Relaxed structures: I4/mcm Mo5Si3(110) on P21/m MoTe2(001)

4 cells of Mo5Si3(110) on 6 of MoTe2(001), with [1-1-1] along [010]; the film is strained by +3.5% and −3.7% in the plane and +0.6% along its normal. The learned potential PET-MAD placed the film on the substrate, for up to three pairs of terminations. DFT then relaxed up to 6 Å on each side of the interface, with the rest of the substrate held and the rest of the film rigid, and the same atoms of each slab alone.

The interface (104 Mo, 48 Si and 48 Te atoms), relaxed in r2SCAN+rVV10:
200
Lattice="6.9945 0 0 0 18.9923 0 0 0 40.32" pbc="T T F"
Te 2.623 3.628 7.296
Te 6.12 3.628 7.296
Te 2.623 9.959 7.296
Te 6.12 9.959 7.296
Te 2.623 16.29 7.296
Te 6.12 16.29 7.296
Te 0.874 0.441 7.869
Te 4.371 0.441 7.869
Te 0.874 6.771 7.869
Te 4.371 6.771 7.869
Te 0.874 13.102 7.869
Te 4.371 13.102 7.869
Mo 0.876 4.297 9.245
Mo 4.373 4.297 9.245
Mo 0.876 10.628 9.245
Mo 4.373 10.628 9.245
Mo 0.876 16.959 9.245
Mo 4.373 16.959 9.245
Mo 2.621 2.01 9.448
Mo 6.118 2.01 9.448
Mo 2.621 8.34 9.448
Mo 6.118 8.34 9.448
Mo 2.621 14.671 9.448
Mo 6.118 14.671 9.448
Te 2.616 5.863 10.795
Te 6.113 5.863 10.795
Te 2.616 12.194 10.795
Te 6.113 12.194 10.795
Te 2.616 18.525 10.795
Te 6.113 18.525 10.795
Te 0.874 2.672 11.398
Te 4.372 2.672 11.398
Te 0.874 9.003 11.398
Te 4.372 9.003 11.398
Te 0.874 15.334 11.398
Te 4.372 15.334 11.398
Te 0.855 5.338 14.303
Te 4.397 5.286 14.252
Te 0.815 11.913 14.459
Te 4.408 11.89 14.475
Te 4.297 17.995 14.653
Te 2.611 8.637 14.804
Te 6.139 8.664 14.842
Te 2.601 2.169 14.938
Te 0.869 17.86 14.855
Te 6.132 2.095 15.101
Te 6.057 14.981 15.17
Te 2.654 14.859 15.394
Mo 2.641 4.73 16.218
Mo 6.101 4.708 16.29
Mo 0.889 7.088 16.341
Mo 4.367 7.054 16.273
Mo 2.598 11.094 16.27
Mo 6.133 11.066 16.422
Mo 1.081 0.746 16.705
Mo 4.19 0.759 16.666
Mo 0.635 13.39 16.712
Mo 4.599 13.363 16.726
Mo 5.877 17.394 16.708
Mo 2.768 17.379 16.761
Te 4.31 9.431 17.66
Te 0.899 3.292 17.924
Te 4.346 3.257 17.861
Te 0.918 9.531 17.885
Te 0.82 15.869 18.09
Te 2.632 6.406 18.235
Te 6.112 6.539 18.229
Te 2.611 12.602 18.415
Te 6.15 0.341 18.497
Te 2.65 0.217 18.819
Te 6.122 12.451 18.812
Te 4.512 15.863 18.79
Mo 5.009 1.971 20.527
Si 3.736 9.114 20.48
Mo 2.237 16.734 20.509
Mo 0.365 2.784 20.632
Mo 1.479 10.826 20.593
Si 5.301 4.577 20.683
Mo 3.905 11.838 20.747
Si 1.835 14.032 20.73
Mo 6.793 15.847 20.687
Si 0.175 18.402 20.725
Mo 3.284 6.429 20.807
Mo 5.717 7.245 20.799
Mo 2.219 0.554 21.524
Mo 6.701 13.009 21.482
Mo 3.162 3.626 21.635
Mo 0.567 5.308 21.625
Mo 1.477 8.361 21.632
Mo 5.823 10.023 21.604
Mo 4.076 14.817 21.564
Mo 4.891 17.907 21.633
Mo 6.655 0.839 22.861
Si 4.156 1.304 22.852
Mo 3.214 10.349 22.935
Mo 2.335 12.749 22.926
Si 3.011 17.064 22.922
Si 1.277 2.776 22.961
Mo 5.786 3.282 22.977
Mo 4.934 5.623 23.044
Si 6.565 7.594 23.044
Mo 4.069 8.05 23.012
Si 0.718 10.825 22.975
Si 4.833 12.414 22.961
Mo 1.427 15.087 23.002
Si 5.956 15.44 22.985
Mo 0.547 17.471 23.016
Si 2.448 6.06 23.052
Mo 2.293 0.53 24.316
Mo 3.183 3.575 24.305
Mo 0.536 5.266 24.324
Mo 1.472 8.34 24.342
Mo 5.806 10.039 24.32
Mo 6.726 13.082 24.342
Mo 4.032 14.785 24.319
Mo 4.936 17.808 24.294
Si 1.89 13.903 25.236
Si 0.094 18.738 25.213
Mo 5.004 1.573 25.304
Si 5.368 4.397 25.263
Si 3.627 9.216 25.253
Mo 3.977 12.016 25.318
Mo 0.466 2.498 25.352
Mo 3.275 6.335 25.396
Mo 5.724 7.28 25.39
Mo 1.53 11.101 25.375
Mo 6.767 15.85 25.369
Mo 2.226 16.768 25.353
Si 2.746 2.055 26.378
Si 1.871 4.429 26.375
Si 0.997 6.803 26.378
Si 0.122 9.177 26.375
Si 6.243 11.552 26.378
Si 5.368 13.925 26.375
Si 4.494 16.3 26.378
Si 3.62 18.673 26.375
Mo 1.333 0.157 27.403
Mo 4.157 3.949 27.401
Mo 6.579 4.905 27.403
Mo 2.408 8.697 27.401
Mo 4.83 9.653 27.403
Mo 0.66 13.445 27.401
Mo 3.081 14.401 27.403
Mo 5.906 18.193 27.401
Si 6.243 2.055 27.526
Si 4.495 6.803 27.526
Si 2.746 11.551 27.526
Si 0.997 16.299 27.526
Mo 4.079 1.211 28.4
Mo 1.413 2.897 28.402
Mo 2.33 5.959 28.4
Mo 6.659 7.646 28.402
Mo 0.581 10.707 28.4
Mo 4.91 12.394 28.402
Mo 5.827 15.455 28.4
Mo 3.161 17.142 28.402
Si 2.193 0.465 29.795
Mo 6.676 0.875 29.781
Mo 5.81 3.232 29.78
Si 3.303 3.639 29.794
Si 0.444 5.213 29.795
Mo 4.927 5.623 29.781
Mo 4.062 7.98 29.78
Si 1.554 8.387 29.794
Si 5.69 9.961 29.795
Mo 3.179 10.371 29.781
Mo 2.313 12.728 29.78
Si 6.8 13.135 29.794
Si 3.941 14.709 29.795
Mo 1.43 15.12 29.781
Mo 0.565 17.476 29.78
Si 5.052 17.884 29.794
Mo 4.106 1.222 31.192
Mo 1.39 2.881 31.189
Mo 2.358 5.971 31.192
Mo 6.636 7.629 31.189
Mo 0.609 10.719 31.192
Mo 4.887 12.377 31.189
Mo 5.855 15.467 31.192
Mo 3.138 17.125 31.189
Mo 1.343 0.156 32.157
Si 6.247 2.051 32.182
Mo 4.157 3.939 32.155
Mo 6.588 4.904 32.157
Si 4.499 6.799 32.182
Mo 2.408 8.688 32.155
Mo 4.84 9.652 32.157
Si 2.75 11.547 32.182
Mo 0.66 13.436 32.155
Mo 3.091 14.4 32.157
Si 1.002 16.295 32.182
Mo 5.905 18.184 32.155
Si 2.745 2.052 33.212
Si 1.876 4.426 33.202
Si 0.996 6.8 33.212
Si 0.128 9.174 33.202
Si 6.242 11.548 33.212
Si 5.374 13.922 33.202
Si 4.493 16.296 33.212
Si 3.625 18.67 33.202

The strained slab of I4/mcm Mo5Si3(110) alone (80 Mo and 48 Si atoms), relaxed in r2SCAN+rVV10:
128
Lattice="6.9945 0 0 0 18.9923 0 0 0 25.92" pbc="T T F"
Si 5.377 4.333 6.607
Si 3.629 9.081 6.607
Si 1.88 13.829 6.607
Si 0.131 18.577 6.607
Mo 5.121 1.517 6.819
Mo 0.384 2.399 6.82
Mo 3.372 6.265 6.819
Mo 5.63 7.147 6.82
Mo 1.625 11.013 6.819
Mo 3.881 11.896 6.82
Mo 6.87 15.761 6.819
Mo 2.132 16.643 6.82
Mo 2.322 0.444 7.647
Mo 3.188 3.474 7.647
Mo 0.573 5.193 7.647
Mo 1.44 8.222 7.647
Mo 5.819 9.94 7.648
Mo 6.685 12.97 7.648
Mo 4.07 14.689 7.647
Mo 4.936 17.718 7.647
Mo 6.683 0.742 9.028
Mo 5.82 3.178 9.029
Mo 4.934 5.49 9.027
Mo 4.071 7.925 9.028
Mo 3.186 10.238 9.028
Mo 2.323 12.674 9.028
Mo 1.437 14.986 9.027
Mo 0.574 17.422 9.028
Si 4.185 1.208 9.062
Si 1.324 2.713 9.061
Si 2.436 5.956 9.062
Si 6.57 7.461 9.061
Si 0.688 10.704 9.062
Si 4.821 12.209 9.061
Si 5.933 15.452 9.062
Si 3.072 16.957 9.061
Mo 2.296 0.432 10.394
Mo 3.211 3.487 10.395
Mo 0.548 5.18 10.395
Mo 1.462 8.235 10.395
Mo 5.794 9.928 10.394
Mo 6.708 12.983 10.395
Mo 4.045 14.676 10.394
Mo 4.96 17.731 10.395
Si 5.376 4.334 11.311
Si 3.628 9.082 11.311
Si 1.879 13.83 11.311
Si 0.131 18.578 11.311
Mo 5.036 1.49 11.439
Mo 0.471 2.428 11.437
Mo 3.287 6.238 11.439
Mo 5.716 7.176 11.437
Mo 1.539 10.986 11.439
Mo 3.968 11.924 11.437
Mo 6.785 15.734 11.439
Mo 2.219 16.672 11.437
Si 2.753 1.96 12.455
Si 1.878 4.334 12.452
Si 1.004 6.708 12.455
Si 0.13 9.082 12.452
Si 6.25 11.457 12.455
Si 5.376 13.83 12.452
Si 4.502 16.205 12.455
Si 3.627 18.578 12.452
Mo 1.34 0.062 13.48
Mo 4.164 3.854 13.478
Mo 6.586 4.81 13.48
Mo 2.416 8.602 13.478
Mo 4.837 9.558 13.48
Mo 0.667 13.35 13.478
Mo 3.089 14.306 13.48
Mo 5.913 18.098 13.478
Si 6.251 1.96 13.603
Si 4.502 6.708 13.603
Si 2.753 11.456 13.603
Si 1.005 16.204 13.603
Mo 4.086 1.116 14.477
Mo 1.42 2.803 14.479
Mo 2.337 5.864 14.477
Mo 6.666 7.551 14.479
Mo 0.589 10.612 14.477
Mo 4.917 12.299 14.479
Mo 5.835 15.36 14.477
Mo 3.169 17.047 14.479
Si 2.2 0.37 15.872
Mo 6.683 0.78 15.857
Mo 5.818 3.137 15.857
Si 3.311 3.544 15.871
Si 0.451 5.118 15.872
Mo 4.935 5.528 15.857
Mo 4.069 7.885 15.857
Si 1.562 8.293 15.871
Si 5.697 9.866 15.872
Mo 3.186 10.276 15.857
Mo 2.321 12.633 15.857
Si 6.808 13.04 15.871
Si 3.949 14.614 15.872
Mo 1.437 15.024 15.857
Mo 0.572 17.381 15.857
Si 5.059 17.789 15.871
Mo 4.114 1.127 17.269
Mo 1.397 2.786 17.266
Mo 2.365 5.875 17.269
Mo 6.643 7.534 17.266
Mo 0.616 10.623 17.269
Mo 4.894 12.282 17.266
Mo 5.862 15.372 17.269
Mo 3.146 17.03 17.266
Mo 1.35 0.061 18.234
Mo 4.164 3.844 18.232
Mo 6.596 4.809 18.234
Mo 2.416 8.592 18.232
Mo 4.847 9.557 18.234
Mo 0.667 13.341 18.232
Mo 3.099 14.305 18.234
Mo 5.913 18.089 18.232
Si 6.255 1.956 18.259
Si 4.506 6.704 18.259
Si 2.758 11.452 18.259
Si 1.009 16.2 18.259
Si 2.752 1.957 19.289
Si 1.884 4.331 19.279
Si 1.004 6.705 19.289
Si 0.135 9.079 19.279
Si 6.249 11.453 19.289
Si 5.381 13.827 19.279
Si 4.501 16.201 19.289
Si 3.632 18.575 19.279

The interface (104 Mo, 48 Si and 48 Te atoms), relaxed in r2SCAN+rVV10:
200
Lattice="6.9945 0 0 0 18.9923 0 0 0 40.32" pbc="T T F"
Te 0.879 5.041 7.301
Te 4.376 5.041 7.301
Te 0.879 11.372 7.301
Te 4.376 11.372 7.301
Te 0.879 17.703 7.301
Te 4.376 17.703 7.301
Te 2.625 1.897 7.871
Te 6.122 1.897 7.871
Te 2.625 8.228 7.871
Te 6.122 8.228 7.871
Te 2.625 14.559 7.871
Te 6.122 14.559 7.871
Mo 2.627 4.376 9.252
Mo 6.124 4.376 9.252
Mo 2.627 10.707 9.252
Mo 6.124 10.707 9.252
Mo 2.627 17.038 9.252
Mo 6.124 17.038 9.252
Mo 0.874 0.332 9.452
Mo 4.371 0.332 9.452
Mo 0.874 6.663 9.452
Mo 4.371 6.663 9.452
Mo 0.874 12.994 9.452
Mo 4.371 12.994 9.452
Te 0.876 2.803 10.801
Te 4.373 2.803 10.801
Te 0.876 9.134 10.801
Te 4.373 9.134 10.801
Te 0.876 15.465 10.801
Te 4.373 15.465 10.801
Te 2.623 5.999 11.401
Te 6.12 5.999 11.401
Te 2.623 12.33 11.401
Te 6.12 12.33 11.401
Te 2.623 18.66 11.401
Te 6.12 18.66 11.401
Te 6.137 3.317 14.308
Te 2.595 3.371 14.261
Te 6.179 15.731 14.467
Te 2.586 15.754 14.484
Te 2.699 9.655 14.659
Te 4.382 0.017 14.811
Te 0.853 18.982 14.849
Te 4.392 6.486 14.946
Te 6.126 9.784 14.856
Te 0.861 6.559 15.107
Te 0.939 12.664 15.182
Te 4.342 12.787 15.404
Mo 4.353 3.926 16.226
Mo 2.628 1.6 16.281
Mo 6.103 1.566 16.348
Mo 0.888 3.947 16.297
Mo 4.396 16.554 16.278
Mo 0.861 16.58 16.43
Mo 2.8 7.898 16.674
Mo 5.915 7.91 16.712
Mo 1.112 10.246 16.711
Mo 2.397 14.283 16.738
Mo 6.36 14.256 16.721
Mo 4.234 10.263 16.766
Te 2.684 18.216 17.666
Te 2.645 5.397 17.868
Te 6.092 5.363 17.931
Te 6.076 18.116 17.892
Te 6.175 11.778 18.099
Te 0.882 2.115 18.236
Te 4.361 2.249 18.243
Te 4.385 15.046 18.424
Te 0.843 8.312 18.507
Te 4.342 8.435 18.825
Te 2.481 11.79 18.781
Te 0.872 15.199 18.822
Mo 1.977 6.678 20.537
Mo 4.753 10.914 20.516
Si 3.255 18.528 20.487
Mo 6.624 5.865 20.641
Mo 5.514 16.817 20.602
Si 1.688 4.073 20.691
Si 6.812 9.244 20.733
Mo 0.201 11.799 20.695
Si 5.154 13.612 20.738
Mo 1.274 1.404 20.806
Mo 3.707 2.22 20.815
Mo 3.085 15.804 20.755
Mo 4.769 8.097 21.53
Mo 0.29 14.631 21.49
Mo 5.512 0.289 21.639
Mo 6.423 3.34 21.632
Mo 3.827 5.023 21.643
Mo 2.098 9.731 21.643
Mo 2.913 12.821 21.571
Mo 1.167 17.619 21.611
Si 2.834 7.342 22.86
Mo 0.335 7.809 22.869
Si 3.979 10.577 22.929
Mo 4.656 14.891 22.934
Mo 3.776 17.291 22.943
Mo 2.922 0.599 23.02
Mo 1.204 5.367 22.986
Si 5.711 5.875 22.969
Mo 6.443 10.17 23.024
Si 1.034 12.201 22.994
Mo 5.563 12.554 23.009
Si 2.159 15.225 22.969
Si 6.273 16.815 22.983
Si 0.425 1.055 23.052
Si 4.542 2.589 23.06
Mo 2.055 3.025 23.052
Mo 6.454 3.383 24.331
Mo 3.807 5.073 24.314
Mo 4.696 8.119 24.324
Mo 2.053 9.833 24.302
Mo 2.958 12.856 24.325
Mo 1.185 17.603 24.328
Mo 5.518 0.308 24.351
Mo 0.265 14.56 24.351
Si 6.897 8.901 25.221
Si 5.101 13.737 25.244
Si 1.623 4.25 25.271
Mo 1.986 7.076 25.311
Mo 3.014 15.624 25.326
Si 3.364 18.424 25.261
Mo 1.266 1.368 25.398
Mo 3.715 2.313 25.404
Mo 6.524 6.149 25.36
Mo 4.763 10.873 25.361
Mo 0.223 11.791 25.377
Mo 5.459 16.54 25.382
Si 5.993 1.846 26.386
Si 5.119 4.22 26.383
Si 4.245 6.594 26.386
Si 3.37 8.967 26.383
Si 2.496 11.342 26.386
Si 1.621 13.716 26.383
Si 0.747 16.09 26.386
Si 6.867 18.464 26.383
Mo 0.41 3.74 27.409
Mo 2.832 4.696 27.411
Mo 5.656 8.488 27.409
Mo 1.083 9.444 27.411
Mo 3.907 13.236 27.409
Mo 6.329 14.192 27.411
Mo 2.159 17.984 27.409
Mo 4.58 18.94 27.411
Si 2.496 1.846 27.534
Si 0.748 6.594 27.534
Si 5.993 11.342 27.534
Si 4.245 16.09 27.534
Mo 0.332 1.002 28.408
Mo 4.66 2.688 28.41
Mo 5.577 5.75 28.408
Mo 2.912 7.436 28.41
Mo 3.829 10.498 28.408
Mo 1.163 12.184 28.41
Mo 2.08 15.246 28.408
Mo 6.409 16.933 28.41
Si 5.44 0.256 29.803
Mo 2.929 0.666 29.788
Mo 2.063 3.023 29.788
Si 6.551 3.43 29.802
Si 3.692 5.004 29.803
Mo 1.18 5.414 29.788
Mo 0.315 7.771 29.788
Si 4.802 8.178 29.802
Si 1.943 9.752 29.803
Mo 6.426 10.162 29.788
Mo 5.561 12.519 29.788
Si 3.053 12.926 29.802
Si 0.194 14.5 29.803
Mo 4.678 14.91 29.788
Mo 3.812 17.267 29.788
Si 1.305 17.674 29.802
Mo 0.359 1.013 31.2
Mo 4.637 2.671 31.197
Mo 5.605 5.761 31.2
Mo 2.889 7.42 31.197
Mo 3.857 10.509 31.2
Mo 1.14 12.168 31.197
Mo 2.108 15.258 31.2
Mo 6.386 16.916 31.197
Si 2.501 1.842 32.19
Mo 0.41 3.73 32.163
Mo 2.842 4.695 32.165
Si 0.752 6.59 32.19
Mo 5.656 8.478 32.163
Mo 1.093 9.443 32.165
Si 5.998 11.338 32.19
Mo 3.907 13.226 32.163
Mo 6.339 14.191 32.165
Si 4.249 16.086 32.19
Mo 2.159 17.975 32.163
Mo 4.59 18.939 32.165
Si 5.992 1.843 33.22
Si 5.124 4.217 33.21
Si 4.244 6.591 33.22
Si 3.375 8.965 33.21
Si 2.495 11.339 33.22
Si 1.627 13.713 33.21
Si 0.746 16.087 33.22
Si 6.872 18.461 33.21

The interface (104 Mo, 48 Si and 48 Te atoms), relaxed in r2SCAN+rVV10:
200
Lattice="6.9945 0 0 0 18.9923 0 0 0 40.32" pbc="T T F"
Te 0.879 5.041 7.114
Te 4.376 5.041 7.114
Te 0.879 11.372 7.114
Te 4.376 11.372 7.114
Te 0.879 17.703 7.114
Te 4.376 17.703 7.114
Te 2.625 1.897 7.684
Te 6.122 1.897 7.684
Te 2.625 8.228 7.684
Te 6.122 8.228 7.684
Te 2.625 14.559 7.684
Te 6.122 14.559 7.684
Mo 2.627 4.376 9.065
Mo 6.124 4.376 9.065
Mo 2.627 10.707 9.065
Mo 6.124 10.707 9.065
Mo 2.627 17.038 9.065
Mo 6.124 17.038 9.065
Mo 0.874 0.332 9.264
Mo 4.371 0.332 9.264
Mo 0.874 6.663 9.264
Mo 4.371 6.663 9.264
Mo 0.874 12.994 9.264
Mo 4.371 12.994 9.264
Te 0.876 2.803 10.613
Te 4.373 2.803 10.613
Te 0.876 9.134 10.613
Te 4.373 9.134 10.613
Te 0.876 15.465 10.613
Te 4.373 15.465 10.613
Te 2.623 5.999 11.214
Te 6.12 5.999 11.214
Te 2.623 12.33 11.214
Te 6.12 12.33 11.214
Te 2.623 18.66 11.214
Te 6.12 18.66 11.214
Te 2.556 9.513 14.097
Te 6.098 9.528 14.076
Te 2.67 3.142 14.212
Te 6.139 3.289 14.309
Te 2.709 15.995 14.274
Te 6.16 16.046 14.291
Te 0.868 6.321 14.651
Te 0.876 12.78 14.704
Te 4.329 12.779 14.679
Te 0.987 0.076 14.807
Te 4.283 6.468 14.893
Te 4.436 0.119 14.963
Mo 0.829 10.259 16.032
Mo 4.337 10.251 15.973
Mo 1.057 3.884 16.19
Mo 4.255 3.885 16.229
Mo 6.32 7.919 16.225
Mo 0.993 16.596 16.228
Mo 2.29 7.92 16.266
Mo 6.074 14.245 16.253
Mo 2.617 14.258 16.329
Mo 4.379 16.589 16.297
Mo 6.379 1.652 16.388
Mo 2.568 1.592 16.466
Te 6.178 5.418 17.473
Te 6.076 11.769 17.532
Te 2.579 11.749 17.572
Te 6.263 18.204 17.655
Te 2.689 5.402 17.934
Te 4.31 8.46 17.87
Te 2.699 18.123 17.936
Te 4.519 2.143 18.264
Te 4.402 14.73 18.267
Te 0.722 14.923 18.273
Te 0.95 2.438 18.439
Te 0.794 8.798 18.379
Si 5.689 4.864 19.981
Si 0.337 18.738 20.032
Si 3.973 9.449 20.146
Si 2.256 14.051 20.227
Si 6.548 11.853 20.848
Mo 0.928 4.053 20.937
Mo 3.362 5.112 20.924
Mo 2.686 18.396 20.912
Mo 5.089 0.439 21.034
Si 3.056 2.304 20.996
Si 1.349 6.957 20.98
Mo 6.274 8.952 21.043
Mo 1.689 9.913 20.97
Mo 4.54 13.791 20.979
Mo 6.98 14.718 21.032
Si 4.8 16.634 20.961
Mo 0.834 1.477 21.846
Mo 5.264 3.117 21.878
Mo 6.117 6.318 21.907
Mo 3.547 7.777 21.937
Mo 1.774 12.443 21.949
Mo 4.407 11.084 21.952
Mo 2.613 15.807 21.953
Mo 0.009 17.284 21.956
Si 6.014 0.691 23.316
Mo 3.513 1.132 23.295
Mo 2.614 3.464 23.284
Si 0.123 3.929 23.294
Si 4.266 5.403 23.287
Mo 1.751 5.871 23.301
Mo 0.886 8.216 23.285
Si 5.369 8.683 23.344
Si 2.548 10.109 23.324
Mo 0.016 10.63 23.28
Mo 6.16 12.959 23.274
Si 3.639 13.412 23.312
Mo 5.255 15.371 23.294
Mo 4.379 17.718 23.306
Si 1.877 18.195 23.299
Si 0.765 14.918 23.352
Mo 5.223 3.151 24.649
Mo 0.916 1.449 24.651
Mo 6.159 6.181 24.68
Mo 3.48 7.88 24.682
Mo 4.417 10.948 24.684
Mo 1.746 12.654 24.69
Mo 2.664 15.693 24.678
Mo 6.986 17.401 24.687
Si 3.068 2.305 25.574
Si 1.316 7.048 25.573
Si 6.574 11.803 25.568
Si 4.823 16.544 25.576
Mo 5.159 0.398 25.694
Mo 0.985 4.196 25.693
Mo 3.41 5.146 25.694
Mo 6.231 8.944 25.693
Mo 1.662 9.894 25.694
Mo 4.482 13.692 25.693
Mo 6.908 14.642 25.694
Mo 2.734 18.44 25.693
Si 6.568 2.298 26.716
Si 5.694 4.673 26.719
Si 4.819 7.046 26.716
Si 3.945 9.421 26.719
Si 3.071 11.794 26.716
Si 2.197 14.169 26.719
Si 1.322 16.543 26.716
Si 0.448 18.917 26.719
Mo 1.859 1.819 27.742
Mo 4.281 2.775 27.744
Mo 0.111 6.567 27.742
Mo 2.533 7.523 27.744
Mo 5.357 11.315 27.742
Mo 0.784 12.271 27.744
Mo 3.608 16.063 27.742
Mo 6.03 17.019 27.744
Si 2.197 4.673 27.867
Si 0.448 9.421 27.867
Si 5.694 14.169 27.867
Si 3.946 18.917 27.867
Mo 0.033 3.826 28.749
Mo 5.279 8.574 28.749
Mo 3.531 13.322 28.749
Mo 1.782 18.071 28.749
Mo 6.109 0.771 28.752
Mo 4.361 5.519 28.752
Mo 2.612 10.267 28.752
Mo 0.864 15.015 28.752
Mo 3.528 1.091 30.138
Si 0.997 1.543 30.112
Si 5.15 3.053 30.109
Mo 2.616 3.502 30.134
Mo 1.78 5.839 30.138
Si 6.243 6.291 30.112
Si 3.401 7.801 30.109
Mo 0.867 8.25 30.134
Mo 0.031 10.587 30.138
Si 4.494 11.039 30.112
Si 1.653 12.549 30.109
Mo 6.113 12.998 30.134
Mo 5.277 15.335 30.138
Si 2.745 15.787 30.112
Si 6.898 17.297 30.109
Mo 4.364 17.746 30.134
Mo 6.158 0.638 31.539
Mo 6.983 3.952 31.539
Mo 4.409 5.386 31.539
Mo 5.235 8.7 31.539
Mo 2.661 10.134 31.539
Mo 3.486 13.448 31.539
Mo 0.912 14.883 31.539
Mo 1.737 18.196 31.539
Mo 1.859 1.824 32.418
Mo 4.292 2.759 32.415
Mo 0.111 6.572 32.418
Mo 2.543 7.507 32.415
Mo 5.356 11.32 32.418
Mo 0.795 12.255 32.415
Mo 3.608 16.068 32.418
Mo 6.041 17.003 32.415
Si 2.204 4.658 32.517
Si 0.455 9.406 32.517
Si 5.701 14.154 32.517
Si 3.953 18.902 32.517
Si 6.574 2.293 33.376
Si 4.825 7.041 33.376
Si 3.077 11.789 33.376
Si 1.328 16.537 33.376

The strained slab of I4/mcm Mo5Si3(110) alone (80 Mo and 48 Si atoms), relaxed in r2SCAN+rVV10:
128
Lattice="6.9945 0 0 0 18.9923 0 0 0 26.88" pbc="T T F"
Si 0.435 0.197 6.752
Si 5.682 4.945 6.752
Si 3.933 9.693 6.752
Si 2.184 14.441 6.752
Si 3.059 2.57 7.582
Si 1.31 7.318 7.582
Si 6.556 12.066 7.582
Si 4.807 16.814 7.582
Mo 5.167 0.68 7.772
Mo 0.95 4.462 7.773
Mo 3.418 5.428 7.772
Mo 6.196 9.21 7.773
Mo 1.67 10.177 7.772
Mo 4.448 13.958 7.773
Mo 6.915 14.925 7.772
Mo 2.699 18.706 7.773
Mo 0.823 1.836 8.618
Mo 5.294 3.305 8.618
Mo 6.069 6.585 8.618
Mo 3.545 8.053 8.618
Mo 4.32 11.333 8.618
Mo 1.797 12.801 8.618
Mo 2.572 16.081 8.618
Mo 0.048 17.549 8.618
Mo 3.495 1.416 9.992
Mo 2.622 3.726 9.992
Mo 1.746 6.164 9.992
Mo 0.874 8.474 9.992
Mo 6.992 10.912 9.992
Mo 6.12 13.222 9.992
Mo 5.243 15.66 9.992
Mo 4.371 17.97 9.992
Si 6.016 0.92 10.057
Si 0.101 4.222 10.056
Si 4.267 5.668 10.057
Si 5.347 8.97 10.057
Si 2.518 10.416 10.057
Si 3.598 13.718 10.056
Si 0.77 15.164 10.057
Si 1.85 18.466 10.056
Mo 0.9 1.718 11.398
Mo 5.217 3.424 11.399
Mo 6.146 6.466 11.398
Mo 3.468 8.172 11.399
Mo 4.398 11.214 11.398
Mo 1.719 12.92 11.399
Mo 2.649 15.962 11.398
Mo 6.965 17.668 11.399
Si 3.058 2.571 12.29
Si 1.31 7.319 12.29
Si 6.556 12.067 12.29
Si 4.807 16.815 12.29
Mo 5.146 0.671 12.414
Mo 0.972 4.47 12.413
Mo 3.397 5.42 12.414
Mo 6.218 9.218 12.413
Mo 1.648 10.168 12.414
Mo 4.469 13.966 12.413
Mo 6.894 14.916 12.414
Mo 2.72 18.714 12.413
Si 0.435 0.199 13.439
Si 6.555 2.572 13.436
Si 5.681 4.947 13.439
Si 4.806 7.32 13.436
Si 3.932 9.695 13.439
Si 3.057 12.068 13.436
Si 2.183 14.443 13.439
Si 1.309 16.816 13.436
Mo 1.846 2.092 14.461
Mo 4.268 3.049 14.463
Mo 0.098 6.84 14.461
Mo 2.519 7.797 14.463
Mo 5.343 11.588 14.461
Mo 0.77 12.545 14.463
Mo 3.595 16.336 14.461
Mo 6.016 17.293 14.463
Si 3.932 0.198 14.586
Si 2.184 4.946 14.586
Si 0.435 9.694 14.586
Si 5.681 14.442 14.586
Mo 6.096 1.044 15.471
Mo 0.02 4.1 15.468
Mo 4.347 5.793 15.471
Mo 5.266 8.848 15.468
Mo 2.599 10.54 15.471
Mo 3.517 13.596 15.468
Mo 0.85 15.289 15.471
Mo 1.768 18.344 15.468
Si 0.984 1.816 16.831
Si 5.136 3.326 16.828
Si 6.229 6.564 16.831
Si 3.388 8.075 16.828
Si 4.481 11.312 16.831
Si 1.639 12.823 16.828
Si 2.732 16.061 16.831
Si 6.885 17.571 16.828
Mo 3.515 1.364 16.858
Mo 2.602 3.776 16.853
Mo 1.766 6.112 16.858
Mo 0.854 8.524 16.853
Mo 0.018 10.86 16.858
Mo 6.1 13.272 16.853
Mo 5.263 15.608 16.858
Mo 4.351 18.02 16.853
Mo 6.144 0.912 18.258
Mo 6.97 4.226 18.258
Mo 4.396 5.66 18.258
Mo 5.221 8.974 18.258
Mo 2.647 10.408 18.258
Mo 3.473 13.722 18.258
Mo 0.899 15.156 18.258
Mo 1.724 18.47 18.258
Mo 1.846 2.097 19.137
Mo 4.279 3.032 19.134
Mo 0.097 6.845 19.137
Mo 2.53 7.78 19.134
Mo 5.343 11.593 19.137
Mo 0.781 12.528 19.134
Mo 3.594 16.341 19.137
Mo 6.027 17.276 19.134
Si 3.939 0.184 19.237
Si 2.191 4.932 19.237
Si 0.442 9.68 19.237
Si 5.688 14.428 19.237
Si 6.561 2.567 20.095
Si 4.812 7.315 20.095
Si 3.063 12.063 20.095
Si 1.315 16.811 20.095
